Relaxed structures: P42/mnm TaO2(100) on P42/mnm IrO2(100)

5 cells of TaO2(100) on 5 of IrO2(100), with [012] along [012]; the film is strained by +4.7% and −4.4% in the plane and −0.7% along its normal. The learned potential PET-MAD placed the film on the substrate, for up to three pairs of terminations. DFT then relaxed up to 6 Å on each side of the interface, with the rest of the substrate held and the rest of the film rigid, and the same atoms of each slab alone.

The interface (30 Ir, 110 O and 25 Ta atoms), relaxed in r2SCAN+rVV10:
165
Lattice="-6.3177 4.4701 0 -3.1588 -8.9403 0 0 0 40.32" pbc="T T F"
O -3.161 -7.278 7.179
O -6.319 -2.808 7.179
O -3.161 -2.808 7.179
O -6.319 1.662 7.179
O -3.161 1.662 7.179
Ir -4.742 -6.741 8.182
Ir -7.901 -2.271 8.182
Ir -4.742 -2.271 8.182
Ir -1.583 -2.271 8.182
Ir -4.742 2.199 8.182
O -6.321 -5.817 9.031
O -3.162 -5.817 9.031
O -6.321 -1.347 9.031
O -3.162 -1.347 9.031
O -6.321 3.123 9.031
O -7.897 -3.579 9.58
O -4.738 -3.579 9.58
O -1.579 -3.579 9.58
O -4.738 0.891 9.58
O -1.579 0.891 9.58
Ir -3.158 -8.931 10.424
Ir -6.317 -4.461 10.424
Ir -3.158 -4.461 10.424
Ir -6.317 0.009 10.424
Ir -3.158 0.009 10.424
O -7.897 -5.327 11.294
O -4.738 -5.327 11.294
O -7.897 -0.857 11.294
O -4.738 -0.857 11.294
O -1.579 -0.857 11.294
O -3.159 -7.562 11.814
O -6.318 -3.092 11.814
O -3.159 -3.092 11.814
O -6.318 1.378 11.814
O -3.159 1.378 11.814
Ir -4.738 -6.705 12.681
Ir -7.897 -2.235 12.681
Ir -4.738 -2.235 12.681
Ir -1.579 -2.235 12.681
Ir -4.738 2.235 12.681
O -6.318 -5.85 13.536
O -3.159 -5.85 13.536
O -6.318 -1.38 13.536
O -3.159 -1.38 13.536
O -6.318 3.09 13.536
O -7.897 -3.615 14.061
O -4.738 -3.615 14.061
O -1.579 -3.615 14.061
O -4.738 0.855 14.061
O -1.579 0.855 14.061
Ir -9.47 -4.473 14.917
Ir -6.312 -4.465 14.921
Ir -3.161 -4.461 14.921
Ir -6.324 0.006 14.921
Ir -3.161 -0.006 14.914
O -7.893 -5.34 15.756
O -4.732 -5.334 15.758
O -1.58 -0.856 15.775
O -7.902 -0.826 15.796
O -4.747 -0.823 15.796
O -3.121 -7.558 16.284
O -6.289 -3.058 16.294
O -3.175 -3.066 16.294
O -6.354 1.376 16.302
O -3.174 1.358 16.278
Ir -4.735 -6.73 17.111
Ir -4.77 2.217 17.131
Ir -7.864 -2.21 17.157
Ir -4.727 -2.185 17.175
Ir -1.598 -2.225 17.165
O -6.321 -5.883 17.905
O -3.157 -5.897 18.032
O -6.33 3.106 17.99
O -6.31 -1.358 18.141
O -3.153 -1.363 18.068
O -4.696 -3.66 18.467
O -7.854 -3.599 18.532
O -1.589 0.877 18.529
O -1.605 -3.604 18.627
O -4.809 0.883 18.594
Ir -6.272 -4.527 19.27
Ir -3.178 -4.512 19.374
Ir -9.457 -4.44 19.364
Ir -3.199 0.068 19.412
Ir -6.363 0.06 19.576
O -7.89 -5.315 20.312
O -1.544 -0.775 20.318
O -4.775 -0.805 20.567
O -4.741 -5.474 20.652
O -7.97 -0.878 20.757
O -2.958 -7.666 20.939
O -6.219 -3.396 20.927
O -3.195 -3.097 20.881
O -3.411 1.464 20.919
O -6.476 1.487 21.198
Ta -6.516 -5.582 21.61
Ta -1.95 -1.876 21.746
Ta -7.755 -2.745 21.802
Ta -4.88 0.574 21.914
Ta -3.282 -4.782 21.953
O -3.169 -0.722 22.776
O -7.569 -4.4 22.946
O -4.985 -5.08 23.137
O -2.486 -3.433 23.138
O -3.958 2.063 23.116
O -2.214 -5.958 23.172
O -6.101 -2.359 23.283
O -0.754 -1.521 23.294
O -6.034 0.286 23.513
O -4.482 -7.753 23.553
Ta -1.868 -0.338 24.501
Ta -5.707 -6.545 24.557
Ta -6.282 -3.94 24.556
Ta -1.175 -3.06 24.631
Ta -6.929 -1.17 24.605
O -7.718 -2.846 25.535
O -3.31 0.72 25.484
O -7.087 -5.451 25.64
O -2.675 -1.946 25.55
O -2.015 -4.599 25.665
O -4.791 -3.761 25.776
O -4.268 -6.407 25.908
O -5.519 -1.093 25.92
O -0.456 -0.199 25.856
O -6.089 1.602 25.916
Ta -2.814 -7.534 26.99
Ta -3.445 -4.852 26.99
Ta -4.077 -2.17 26.99
Ta -4.709 0.512 26.99
Ta -5.341 3.194 26.99
O -7.748 -4.17 28.111
O -2.694 -3.276 28.111
O -8.38 -1.488 28.111
O -3.326 -0.594 28.111
O -3.957 2.088 28.111
O -4.228 -7.735 28.413
O -4.859 -5.053 28.413
O -5.491 -2.371 28.413
O -6.123 0.312 28.413
O -6.755 2.994 28.413
Ta -5.673 -6.641 29.423
Ta -6.305 -3.959 29.423
Ta -1.25 -3.065 29.423
Ta -6.936 -1.277 29.423
Ta -1.882 -0.383 29.423
O -7.053 -5.536 30.583
O -1.999 -4.642 30.583
O -7.685 -2.854 30.583
O -2.631 -1.96 30.583
O -3.262 0.722 30.583
O -4.365 -6.439 30.991
O -4.996 -3.757 30.991
O -5.628 -1.075 30.991
O -0.574 -0.181 30.991
O -6.26 1.607 30.991
Ta -2.815 -7.515 31.8
Ta -3.447 -4.833 31.8
Ta -4.079 -2.151 31.8
Ta -4.71 0.531 31.8
Ta -5.342 3.213 31.8
O -2.847 -6.096 33.134
O -8.533 -4.308 33.134
O -3.479 -3.414 33.134
O -4.11 -0.732 33.134
O -4.742 1.95 33.134

The strained slab of P42/mnm TaO2(100) alone (50 O and 25 Ta atoms), relaxed in r2SCAN+rVV10:
75
Lattice="-6.3177 4.4701 0 -3.1588 -8.9403 0 0 0 25.6" pbc="T T F"
O -3.534 -5.934 6.635
O -4.06 -3.39 6.633
O -5.126 2.073 6.694
O -9.384 -4.247 6.858
O -5.062 -0.717 6.913
Ta -2.891 -7.115 7.919
Ta -4.089 -2.044 7.936
Ta -4.734 0.779 8.036
Ta -5.363 3.455 8.018
Ta -3.615 -4.603 8.169
O -3.166 -0.354 8.649
O -7.665 -3.835 8.749
O -2.554 -3.004 8.841
O -8.245 -1.154 8.824
O -3.866 2.42 8.896
O -4.282 -7.432 9.194
O -5.503 -2.135 9.248
O -0.468 -1.252 9.226
O -5.087 -4.807 9.312
O -6.17 0.639 9.258
Ta -1.903 -0.087 10.348
Ta -5.684 -6.501 10.427
Ta -6.394 -3.586 10.414
Ta -1.288 -2.772 10.414
Ta -6.924 -1.002 10.389
O -7.121 -5.264 11.368
O -2.083 -4.336 11.418
O -7.811 -2.533 11.411
O -2.72 -1.702 11.401
O -3.364 0.919 11.432
O -4.269 -6.135 11.724
O -4.955 -3.465 11.733
O -5.538 -0.787 11.741
O -0.462 0.101 11.7
O -6.16 1.895 11.725
Ta -2.866 -7.255 12.83
Ta -3.497 -4.573 12.83
Ta -4.129 -1.891 12.83
Ta -4.761 0.791 12.83
Ta -5.393 3.473 12.83
O -2.114 -5.68 13.951
O -7.8 -3.892 13.951
O -2.746 -2.998 13.951
O -3.377 -0.316 13.951
O -4.009 2.366 13.951
O -4.28 -7.456 14.253
O -4.911 -4.774 14.253
O -5.543 -2.092 14.253
O -0.489 -1.198 14.253
O -6.175 0.59 14.253
Ta -5.725 -6.363 15.263
Ta -6.357 -3.681 15.263
Ta -1.302 -2.787 15.263
Ta -6.988 -0.999 15.263
Ta -1.934 -0.104 15.263
O -7.105 -5.257 16.423
O -2.051 -4.363 16.423
O -7.737 -2.575 16.423
O -2.683 -1.681 16.423
O -3.314 1.001 16.423
O -4.417 -6.16 16.831
O -5.048 -3.478 16.831
O -5.68 -0.796 16.831
O -0.626 0.098 16.831
O -6.312 1.886 16.831
Ta -2.867 -7.236 17.64
Ta -3.499 -4.554 17.64
Ta -4.131 -1.872 17.64
Ta -4.763 0.81 17.64
Ta -5.394 3.492 17.64
O -2.899 -5.818 18.974
O -8.585 -4.03 18.974
O -3.531 -3.136 18.974
O -4.162 -0.454 18.974
O -4.794 2.228 18.974
